Relaxed structures: I4/m Ti5Te4(100) on F-43m ScNiSb(110)

2 cells of Ti5Te4(100) on 3 of ScNiSb(110), with [001] along [1-1-2]; the film is strained by +3.5% and −0.6% in the plane and −1.7% along its normal. The learned potential PET-MAD placed the film on the substrate, for up to three pairs of terminations. DFT then relaxed up to 6 Å on each side of the interface, with the rest of the substrate held and the rest of the film rigid, and the same atoms of each slab alone.

The interface (33 Ni, 33 Sb, 33 Sc, 24 Te and 30 Ti atoms), relaxed in r2SCAN+rVV10:
153
Lattice="4.2891 6.0657 0 -8.5783 6.0657 0 0 0 51.84" pbc="T T F"
Sb 0 3.015 6.604
Sb -4.289 9.081 6.604
Sb 0 9.081 6.604
Sc -4.288 6.031 6.806
Sc 0.001 6.031 6.806
Sc -4.288 12.096 6.806
Ni -2.145 4.454 6.906
Ni 2.144 4.454 6.906
Ni -2.145 10.52 6.906
Ni 0 1.508 8.901
Sc -2.142 3.027 8.856
Sb -6.434 6.076 8.886
Sb -2.145 6.076 8.886
Sb 2.144 6.076 8.886
Ni -4.289 7.574 8.901
Ni 0 7.574 8.901
Sc -6.431 9.093 8.856
Sc -2.142 9.093 8.856
Sc 0.002 0.001 11.021
Sb -4.29 3.034 11.019
Sb -0.001 3.034 11.019
Ni -2.145 4.547 11.021
Ni 2.144 4.547 11.021
Sc -4.287 6.067 11.021
Sc 0.002 6.067 11.021
Sb -4.29 9.1 11.019
Ni -2.145 10.612 11.021
Ni 0 1.516 13.147
Sc -2.145 3.033 13.147
Sc 2.145 3.033 13.147
Sb -6.434 6.066 13.147
Sb -2.145 6.066 13.147
Sb 2.145 6.066 13.147
Ni -4.289 7.582 13.147
Ni 0 7.582 13.147
Sc -2.145 9.099 13.147
Sc 0 0 15.292
Sb -4.289 3.033 15.292
Sb 0 3.033 15.292
Ni -6.434 4.549 15.292
Ni -2.145 4.549 15.292
Ni 2.145 4.549 15.292
Sc -4.289 6.066 15.292
Sc 0 6.066 15.292
Sb -4.289 9.099 15.292
Ni 0 1.516 17.436
Sc -2.145 3.033 17.436
Sc 2.145 3.033 17.436
Sb -6.434 6.066 17.436
Sb -2.145 6.066 17.436
Sb 2.145 6.066 17.436
Ni -4.289 7.582 17.436
Ni 0 7.582 17.436
Sc -2.145 9.099 17.436
Sc 0 0 19.581
Sb -4.289 3.033 19.581
Sb 0 3.033 19.581
Ni -6.434 4.549 19.581
Ni -2.145 4.549 19.581
Ni 2.145 4.549 19.581
Sc -4.289 6.066 19.581
Sc 0 6.066 19.581
Sb -4.289 9.099 19.581
Ni 0 1.516 21.725
Sc -2.145 3.033 21.725
Sc 2.145 3.033 21.725
Sb -6.434 6.066 21.725
Sb -2.145 6.066 21.725
Sb 2.145 6.066 21.725
Ni -4.289 7.582 21.725
Ni 0 7.582 21.725
Sc -2.145 9.099 21.725
Ni 2.147 4.545 23.849
Sb -4.287 3.031 23.868
Sb -0.007 3.034 23.863
Ni -6.429 4.549 23.86
Ni -2.147 4.548 23.867
Sc -4.283 6.057 23.855
Sc -0.011 6.067 23.856
Sb -4.282 9.089 23.869
Sc -4.285 12.128 23.86
Ni 0.01 1.51 25.987
Sc -2.138 3.027 26.046
Sc 2.144 3.034 25.993
Sb -2.162 6.047 26.006
Sb -6.4 6.078 25.982
Sb 2.122 6.075 25.953
Ni -4.286 7.549 26.01
Ni -0.011 7.583 25.989
Sc -2.136 9.104 26.035
Ni -2.133 10.558 28.014
Sc -4.244 12.009 27.971
Ni 2.128 4.538 28.059
Sc -0.062 6.127 28.102
Ni -2.085 4.454 28.154
Sc -4.323 6.049 28.198
Sb -4.287 9.048 28.171
Sb -4.277 3.045 28.263
Sb 0.09 2.951 28.251
Te 2.141 6.38 29.856
Te -2.159 6.143 30.101
Ti 2.35 3.442 30.289
Ti -1.769 3.19 30.483
Ti 0.335 1.194 30.606
Ti 0.15 5.242 31.352
Te -3.699 10.452 31.508
Te -5.739 7.23 31.751
Ti 0.546 2.823 32.458
Ti 2.649 5.84 32.495
Te 0.343 7.503 32.962
Te -1.81 4.306 33.08
Ti -7.559 6.189 33.624
Ti -5.278 9.282 33.608
Ti -1.582 1.903 34.337
Ti 0.599 5.047 34.282
Te -5.361 4.677 34.544
Te -3.198 7.707 34.534
Te 1.083 2.412 35.231
Te 3.195 5.44 35.276
Ti -2.771 5.127 35.502
Ti -0.626 8.16 35.502
Ti -5.365 6.951 36.121
Ti -3.221 9.983 36.121
Te -2.524 2.677 36.788
Te -0.38 5.71 36.788
Ti -4.85 4.321 37.388
Ti -2.706 7.354 37.388
Te -7.179 5.96 37.985
Te -5.035 8.993 37.985
Ti -2.184 4.718 38.652
Ti -0.04 7.751 38.652
Ti -4.787 6.547 39.27
Ti -2.642 9.58 39.27
Te 0.007 3.155 39.51
Te 2.152 6.187 39.51
Te -4.348 3.966 40.216
Te -2.204 6.999 40.216
Ti -8.089 6.605 40.504
Ti -5.945 9.638 40.504
Ti -2.186 2.433 41.092
Ti -0.042 5.466 41.092
Te -5.677 7.169 41.823
Te -3.532 10.202 41.823
Ti 0.504 2.81 42.327
Ti 2.648 5.843 42.327
Te -1.832 4.455 43.028
Te 0.312 7.488 43.028
Ti -7.767 6.374 43.475
Ti -5.622 9.407 43.475
Ti -1.444 1.905 44.074
Ti 0.7 4.938 44.074
Te 1.013 2.441 45.26
Te 3.158 5.474 45.26

The strained slab of I4/m Ti5Te4(100) alone (24 Te and 30 Ti atoms), relaxed in r2SCAN+rVV10:
54
Lattice="4.2891 6.0657 0 -8.5783 6.0657 0 0 0 28.8" pbc="T T F"
Te -0.093 3.206 6.607
Te 2.273 6.081 6.552
Ti 0.403 0.749 7.713
Ti 2.389 3.555 7.714
Ti -1.987 2.105 8.366
Ti 0.312 5.359 8.367
Te -3.598 10.233 8.688
Te -5.687 7.16 8.806
Ti 0.53 2.767 9.452
Ti 2.7 5.778 9.463
Te -1.858 4.453 9.914
Te 0.291 7.484 10.03
Ti -7.497 6.09 10.692
Ti -5.28 9.224 10.691
Ti -1.551 2.017 11.258
Ti 0.541 4.977 11.259
Te -5.329 4.624 11.581
Te -3.176 7.667 11.581
Te 1.086 2.372 12.217
Te 3.179 5.44 12.258
Ti -2.748 5.088 12.521
Ti -0.603 8.121 12.521
Ti -5.343 6.911 13.14
Ti -3.198 9.944 13.14
Te -2.502 2.638 13.808
Te -0.357 5.671 13.808
Ti -4.828 4.282 14.407
Ti -2.683 7.315 14.407
Te -7.157 5.921 15.004
Te -5.012 8.954 15.004
Ti -2.162 4.679 15.671
Ti -0.017 7.712 15.671
Ti -4.764 6.508 16.29
Ti -2.62 9.541 16.29
Te 0.03 3.115 16.529
Te 2.174 6.148 16.529
Te -4.326 3.927 17.236
Te -2.182 6.96 17.236
Ti -8.067 6.566 17.523
Ti -5.922 9.599 17.523
Ti -2.164 2.394 18.111
Ti -0.019 5.427 18.111
Te -5.654 7.13 18.842
Te -3.51 10.163 18.842
Ti 0.526 2.771 19.346
Ti 2.671 5.803 19.346
Te -1.81 4.416 20.047
Te 0.335 7.449 20.047
Ti -7.744 6.335 20.495
Ti -5.599 9.368 20.495
Ti -1.422 1.865 21.093
Ti 0.723 4.898 21.093
Te 1.036 2.402 22.279
Te 3.18 5.435 22.279
